Relaxed structures: I41/amd Sn(110) on P63/mcm Y5Si3(10-10)

4 cells of Sn(110) on 1 of Y5Si3(10-10), with [001] along [0001]; the film is strained by +2.2% and +0.1% in the plane and −0.8% along its normal. The learned potential PET-MAD placed the film on the substrate, for up to three pairs of terminations. DFT then relaxed up to 6 Å on each side of the interface, with the rest of the substrate held and the rest of the film rigid, and the same atoms of each slab alone.

The interface (Si12Sn24Y20), relaxed in r2SCAN+rVV10:
56
Lattice="6.3778 0 0 0 8.4368 0 0 0 38.4" pbc="T T F"
Y 1.583 2.402 6.783
Y 4.789 6.036 6.785
Si 4.778 3.218 6.975
Si 1.592 5.213 6.98
Y 4.781 1.034 8.618
Y 1.592 7.401 8.62
Y 0.001 4.215 9.316
Y 3.19 4.219 9.314
Si 1.6 1.646 9.604
Si 4.784 6.79 9.607
Si 4.783 2.544 11.277
Si 1.594 5.892 11.278
Y 0 0 11.696
Y 3.189 0 11.696
Y 1.594 3.192 12.353
Y 4.783 5.245 12.353
Si 1.594 0.895 14.132
Y 4.783 2.165 14.132
Y 1.594 6.272 14.132
Si 4.783 7.542 14.132
Y 1.711 3.227 15.905
Y 4.878 5.213 15.914
Y 6.368 0.18 16.533
Y 3.18 8.255 16.534
Si 4.55 2.52 17.08
Si 1.399 5.911 17.068
Si 1.836 1.648 18.369
Si 5.001 6.785 18.38
Y 6.369 3.99 18.951
Y 3.175 4.437 19.035
Y 1.405 7.509 19.648
Y 4.612 0.929 19.677
Sn 1.642 2.076 21.018
Sn 4.819 6.374 21.034
Sn 4.829 3.102 21.71
Sn 1.379 5.361 21.713
Sn 1.588 8.254 23.148
Sn 4.79 0.207 23.151
Sn 3.13 4.21 23.928
Sn 6.331 4.188 24.005
Sn 1.178 1.922 25.5
Sn 5.287 6.542 25.48
Sn 4.265 1.972 25.621
Sn 2.174 6.492 25.611
Sn 3.164 0.037 27.638
Sn 6.353 0.037 27.638
Sn 1.569 4.255 27.638
Sn 4.758 4.255 27.638
Sn 2.369 2.146 29.748
Sn 5.558 2.146 29.748
Sn 0.775 6.365 29.748
Sn 3.964 6.365 29.748
Sn 1.579 0.032 31.697
Sn 4.768 0.032 31.697
Sn 3.173 4.25 31.697
Sn 6.362 4.25 31.697

The strained slab of I41/amd Sn(110) alone (Sn24), relaxed in r2SCAN+rVV10:
24
Lattice="6.3778 0 0 0 8.4368 0 0 0 24" pbc="T T F"
Sn 3.085 1.8 6.841
Sn 6.275 1.8 6.844
Sn 1.492 6.019 6.844
Sn 4.681 6.018 6.843
Sn 0.002 4.124 8.724
Sn 3.191 4.123 8.723
Sn 1.595 8.343 8.724
Sn 4.783 8.343 8.723
Sn 1.212 1.984 11.001
Sn 4.4 1.985 11.001
Sn 2.809 6.202 11.001
Sn 5.997 6.202 11.001
Sn 0.003 0.023 13.004
Sn 3.192 0.023 13.004
Sn 1.597 4.242 13.004
Sn 4.786 4.242 13.004
Sn 2.397 2.133 15.115
Sn 5.586 2.133 15.115
Sn 0.803 6.351 15.115
Sn 3.992 6.351 15.115
Sn 1.607 0.019 17.064
Sn 4.795 0.019 17.064
Sn 0.012 4.237 17.064
Sn 3.201 4.237 17.064

The interface (Si12Sn24Y20), relaxed in r2SCAN+rVV10:
56
Lattice="6.3778 0 0 0 8.4368 0 0 0 38.4" pbc="T T F"
Y 4.783 1.085 6.996
Y 1.597 7.353 6.994
Y 0.003 4.222 7.57
Y 3.196 4.218 7.563
Si 1.6 1.629 7.838
Si 4.782 6.803 7.844
Si 4.784 2.568 9.496
Si 1.601 5.871 9.497
Y 0.002 -0.001 9.937
Y 3.192 0.003 9.938
Y 1.594 3.181 10.594
Y 4.782 5.257 10.595
Si 1.594 0.895 12.367
Y 4.783 2.165 12.367
Y 1.594 6.272 12.367
Si 4.783 7.542 12.367
Y 1.594 3.192 14.145
Y 4.783 5.245 14.145
Y 0 0 14.803
Y 3.189 0 14.803
Si 4.795 2.527 15.232
Si 1.611 5.913 15.231
Si 1.59 1.651 16.818
Si 4.779 6.785 16.828
Y 0.013 4.245 17.124
Y 3.196 4.208 17.135
Y 4.813 0.934 17.95
Y 1.631 7.504 17.962
Si 4.81 3.252 19.321
Si 1.612 5.194 19.365
Y 1.528 2.381 19.705
Y 4.769 6.063 19.74
Sn 3.321 0.131 20.883
Sn 0.119 8.356 20.889
Sn 4.967 3.808 21.863
Sn 1.95 4.513 21.899
Sn 6.122 6.345 23.133
Sn 0.527 1.933 23.166
Sn 3.075 6.75 23.338
Sn 3.59 1.761 23.481
Sn 0.187 4.188 25.436
Sn 3.334 4.228 25.47
Sn 1.76 8.377 25.526
Sn 5.157 8.428 25.486
Sn 2.593 2.093 27.496
Sn 5.782 2.093 27.496
Sn 0.999 6.311 27.496
Sn 4.188 6.311 27.496
Sn 1.799 4.202 29.606
Sn 4.988 4.202 29.606
Sn 0.204 8.421 29.606
Sn 3.393 8.421 29.606
Sn 1.008 2.088 31.555
Sn 4.197 2.088 31.555
Sn 2.603 6.306 31.555
Sn 5.792 6.306 31.555

The interface (Si12Sn24Y20), relaxed in r2SCAN+rVV10:
56
Lattice="6.3778 0 0 0 8.4368 0 0 0 38.4" pbc="T T F"
Si 4.792 2.404 6.715
Si 1.608 6.027 6.717
Y 3.188 0.005 7.125
Y 6.377 8.428 7.124
Y 1.579 3.236 7.555
Y 4.765 5.195 7.554
Si 1.591 0.955 9.482
Y 4.781 2.166 9.515
Y 1.593 6.266 9.514
Si 4.777 7.477 9.482
Y 1.59 3.198 11.268
Y 4.784 5.238 11.268
Y 0 0 11.924
Y 3.189 0 11.924
Si 4.783 2.557 12.366
Si 1.594 5.88 12.366
Si 1.594 1.662 13.916
Si 4.783 6.775 13.916
Y 0 4.218 14.359
Y 3.189 4.218 14.359
Y 4.782 1.036 15.028
Y 1.598 7.398 15.005
Y 4.801 6.371 16.74
Y 1.584 2.07 16.78
Si 4.821 3.293 16.805
Si 1.588 5.141 16.785
Y 1.63 7.411 18.669
Y 4.819 1.063 18.832
Y 0.031 4.239 19.237
Y 3.201 4.215 19.158
Si 1.628 1.713 19.484
Si 4.78 6.674 19.457
Sn 3.119 7.162 21.517
Sn 0.068 7.296 21.515
Sn 4.771 2.916 21.577
Sn 1.735 3.068 21.766
Sn 4.536 0.657 23.376
Sn 6.022 4.975 23.414
Sn 1.27 1.015 23.812
Sn 2.894 5.165 23.759
Sn 3.391 2.836 25.692
Sn 0.049 2.935 25.728
Sn 1.751 7.137 25.736
Sn 4.995 7.06 25.689
Sn 2.558 0.757 27.754
Sn 5.747 0.757 27.754
Sn 0.963 4.976 27.754
Sn 4.152 4.976 27.754
Sn 1.763 2.866 29.864
Sn 4.952 2.866 29.864
Sn 0.169 7.085 29.864
Sn 3.358 7.085 29.864
Sn 0.973 0.752 31.813
Sn 4.161 0.752 31.813
Sn 2.567 4.971 31.813
Sn 5.756 4.971 31.813
